AuHg2InTe4 (I-42m)

This crystal was modelled from AgHg2InTe4 (I-42m; itself a constructed crystal) by replacing Ag by Au.

Method
r2SCAN: meta-GGA DFT (VASP), gave the structure
PBEsol: plane-wave DFT (VASP), relaxed for itself

Computing times, on virtual CPUs of a shared Intel Xeon server
Method | k-points | One run
r2SCAN (VASP) | 6×6×6 | 5.4 min on 8 CPUs
PBEsol (VASP) | 6×6×6 | 2.8 min on 2 CPUs
HSE06 (VASP) | 3×3×3 | 3.4 min on 12 CPUs
One run is the wall time to compute the 8-atom cell from scratch, at fixed geometry with those k-points, plus any analysis of its bands, orbitals and charges, which differs between methods.

The thermal expansion is from quasi-harmonic theory to first order, for the perfect crystal. Against 74 measured crystals, r2SCAN's mean coefficient was typically 10% off, and one time in ten 30% or more. PBEsol's was no worse, at 9% and 21%. The phonons were computed in supercells, with k-meshes of their own. The heat capacity is that of harmonic phonons and any free electrons at the static lattice, with the work of expansion. Against 65 measured crystals, the heat capacity in r2SCAN or PBEsol was typically 1.5% off, and one time in ten 5% or more.

Structure
data_AuHg2InTe4
_symmetry_space_group_name_H-M 'I-42m'
_symmetry_Int_Tables_number 121
_cell_length_a 6.502
_cell_length_b 6.502
_cell_length_c 13.031
_cell_angle_alpha 90
_cell_angle_beta 90
_cell_angle_gamma 90
loop_
_atom_site_label
_atom_site_fract_x
_atom_site_fract_y
_atom_site_fract_z
Au1 0 0 0
In1 0 0 0.5
Te1 0.2561 0.2561 0.3792
Hg1 0 0.5 0.25

Properties
Method | Formation energy (eV/atom) | Volume per atom (Å³) | Mean linear thermal expansion coefficient at 300 K (10⁻⁶/K) | Heat capacity at constant pressure at 300 K (J/(K·mol of atoms))
r2SCAN | −0.250 | 34.43 | 6.90 | 24.6
PBEsol | −0.161 | 33.58 | 5.25 | 24.5

It has no band gap in r2SCAN. VdW-DF2 in the program VASP disagrees on the volume per atom, giving 39.59 Å³.

Stability
At 0 K, r2SCAN finds no imaginary vibration at the zone centre, though the machine-learned potential PET-OMAD-S finds a vibration that is very soft or unstable.